Relaxed point defects in Cu3PSe4 (Pmn21)

Each is one defect in a periodic cell, named by the atoms that it adds and removes. Nearby atoms may have rearranged, and its site needn't be the most stable one. Unless it was free, the lattice is the bulk crystal's, which may come from another functional.

Cu in place of one P atom (Cu25P7Se32, charge -3, atomic moments summing to 0.9 μB), loosely relaxed in r2SCAN:
64
Lattice="7.6751 6.6676 -6.377 7.6751 -6.6676 -6.377 -7.6751 6.6676 -6.377" pbc="T T T"
P 7.669 5.494 -15.912
Se 5.671 4.521 -15.171
Se 9.683 4.522 -15.169
Se 3.812 7.861 -15.066
Cu 1.924 4.489 -12.916
P 3.814 1.138 -12.789
Cu 7.673 1.097 -12.824
P 11.533 1.139 -12.789
Cu 5.651 4.513 -12.798
Cu 9.715 4.517 -12.799
P 3.823 7.807 -12.775
Cu 1.918 11.15 -12.795
Se 5.65 2.233 -11.996
Se 9.7 2.231 -11.996
Se 1.981 2.257 -12.021
Se 0.002 5.409 -11.975
Se 1.968 8.887 -11.987
Se 7.681 5.415 -11.884
Se 3.774 5.726 -11.932
Se -0.005 12.174 -11.85
P 7.675 -1.188 -9.667
Cu 11.448 -0.959 -9.658
Cu 3.891 -0.949 -9.658
Cu -0.001 5.625 -9.665
Cu 9.549 2.149 -9.628
Cu -1.91 2.2 -9.629
Cu 1.915 2.185 -9.617
Cu 5.803 2.156 -9.628
P 7.674 5.508 -9.597
Cu -1.877 8.951 -9.564
Cu 1.86 8.96 -9.572
Cu -3.81 5.529 -9.488
Cu 3.793 5.545 -9.487
Se 9.571 -2.255 -8.911
Se 5.779 -2.249 -8.924
Se 7.674 0.918 -8.833
Se -0.002 0.989 -8.839
Se -1.86 4.405 -8.839
Se 1.855 4.398 -8.841
Se 5.823 4.429 -8.821
Se 9.518 4.42 -8.813
Se -0.004 7.772 -8.786
Se 3.87 1.196 -8.679
Se -3.815 7.801 -8.685
Se 3.803 7.81 -8.685
Cu 5.763 -2.182 -6.552
Cu -1.913 4.435 -6.514
Cu 1.906 4.436 -6.515
Cu 7.678 -5.615 -6.386
Cu 7.676 0.943 -6.399
Cu -0.001 0.961 -6.438
P 3.851 1.141 -6.388
Cu 5.753 4.484 -6.425
Se 5.695 -4.404 -5.65
Se 3.913 -0.942 -5.551
Se -1.981 2.191 -5.627
Se 1.976 2.192 -5.626
Se 5.704 2.225 -5.605
Se -0.002 5.51 -5.579
Se -3.815 5.7 -5.644
Se 3.811 5.701 -5.644
Cu -1.928 2.136 -3.247
Cu 1.916 2.135 -3.244
Se -0.004 0.951 -2.413

Cu in place of one P atom (Cu25P7Se32, charge -5, atomic moments summing to 0.9 μB), loosely relaxed in r2SCAN:
64
Lattice="7.6751 6.6676 -6.377 7.6751 -6.6676 -6.377 -7.6751 6.6676 -6.377" pbc="T T T"
P 7.673 5.32 -15.824
Se 5.465 4.527 -15.198
Se 9.883 4.527 -15.198
Se 3.844 8.026 -15.066
Cu 1.967 4.532 -12.947
P 3.815 1.115 -12.808
Cu 7.671 1.072 -12.831
P 11.532 1.115 -12.806
Cu 5.602 4.531 -12.831
Cu 9.745 4.533 -12.831
P 3.826 7.782 -12.758
Cu 1.901 11.131 -12.8
Cu 0 1.048 -12.719
Se 5.657 2.222 -12.031
Se 9.691 2.221 -12.035
Se 1.988 2.274 -12.047
Se -0.002 5.372 -12.009
Se 7.675 5.352 -11.969
Se 1.969 8.877 -11.979
Se 3.775 5.713 -11.859
Se -0.001 12.157 -11.794
Cu 3.854 -0.726 -9.706
Cu 11.493 -0.727 -9.703
Cu 5.823 2.101 -9.668
Cu 9.525 2.103 -9.673
Cu -1.815 2.179 -9.651
Cu 1.812 2.18 -9.657
Cu -0.002 5.673 -9.654
P 7.672 -1.311 -9.566
P 7.672 5.564 -9.618
Cu -1.929 8.952 -9.575
Cu 1.928 8.953 -9.577
Cu -3.845 5.466 -9.434
Cu 3.839 5.468 -9.427
Se 5.546 -2.192 -8.929
Se 9.803 -2.195 -8.927
Se -0.001 0.881 -8.835
Se 7.675 0.878 -8.841
Se -1.843 4.392 -8.84
Se 1.838 4.391 -8.837
Se 5.873 4.389 -8.823
Se 9.471 4.389 -8.824
Se 0 7.86 -8.795
Se 3.827 1.359 -8.69
Se -3.819 7.754 -8.697
Se 3.818 7.756 -8.697
Cu 5.711 -2.145 -6.572
Cu -1.892 4.417 -6.504
Cu 1.889 4.418 -6.501
Cu 0 0.927 -6.431
Cu 7.676 0.926 -6.403
P 3.848 1.114 -6.382
Cu 5.772 4.462 -6.423
Se 5.686 -4.397 -5.667
Se -3.821 5.689 -5.663
Se 3.819 5.688 -5.66
Se -1.973 2.178 -5.607
Se 1.973 2.177 -5.606
Se 5.706 2.209 -5.599
Se 3.901 -0.957 -5.485
Se -0.002 5.489 -5.511
Cu -1.938 2.177 -3.211
Cu 1.936 2.176 -3.211
Se -0.001 1.057 -2.355

P in place of one Se atom (Cu24P9Se31, charge -1), relaxed in r2SCAN:
64
Lattice="7.6751 6.6676 -6.377 7.6751 -6.6676 -6.377 -7.6751 6.6676 -6.377" pbc="T T T"
P 7.667 5.515 -15.962
Se 5.804 4.424 -15.217
Se 9.523 4.42 -15.216
Se 3.838 7.857 -15.057
Cu 0.019 1.03 -12.767
Cu 7.669 1.003 -12.803
P 3.84 1.15 -12.788
P 11.519 1.143 -12.788
Cu 1.929 4.49 -12.835
Cu 5.728 4.507 -12.831
Cu 9.613 4.493 -12.834
P 3.846 7.811 -12.785
Cu 1.937 11.164 -12.834
Se 2 2.24 -12.001
Se 5.701 2.234 -12.024
Se 9.661 2.228 -12.031
Se 3.828 5.723 -11.98
Se 1.998 8.907 -12.015
Se 0.012 5.478 -11.851
Se 7.676 5.483 -11.866
Se -0.008 12.14 -11.863
Cu 9.571 2.166 -9.65
P 7.664 -1.147 -9.613
Cu 3.837 -1.026 -9.594
Cu 11.504 -1.019 -9.602
Cu -1.89 2.16 -9.635
Cu 5.759 2.173 -9.631
Cu 1.884 2.341 -9.599
P 7.661 5.511 -9.588
Cu 3.641 5.58 -9.553
Cu -1.891 8.825 -9.642
Cu 1.902 8.818 -9.626
P 0.129 5.432 -9.544
Se -1.844 4.43 -8.858
Se 5.788 4.454 -8.857
Se 5.819 -2.236 -8.829
Se 9.518 -2.231 -8.839
Se 7.671 0.949 -8.797
Se 0.035 0.956 -8.823
P 1.846 4.43 -8.836
Se 9.524 4.43 -8.841
Se 0 7.59 -8.819
Se 3.811 1.189 -8.688
Se 3.85 7.835 -8.677
Se -3.839 7.855 -8.684
Cu 1.916 4.508 -6.614
Cu -1.932 4.488 -6.48
Cu 5.725 4.503 -6.467
Cu 5.754 -2.168 -6.434
Cu 0.014 1.029 -6.416
Cu 7.682 1.023 -6.383
P 3.835 1.157 -6.417
Se 1.998 2.257 -5.657
Se 5.699 -4.433 -5.643
Se 3.838 -0.945 -5.622
Se -1.976 2.232 -5.647
Se 5.693 2.24 -5.649
Se -3.829 5.713 -5.622
Se 3.816 5.713 -5.623
Se 0.02 5.451 -5.52
Cu -1.901 2.172 -3.265
Cu 1.9 2.178 -3.276
Cu 3.856 -1.027 -3.218
Se 0.006 0.949 -2.422
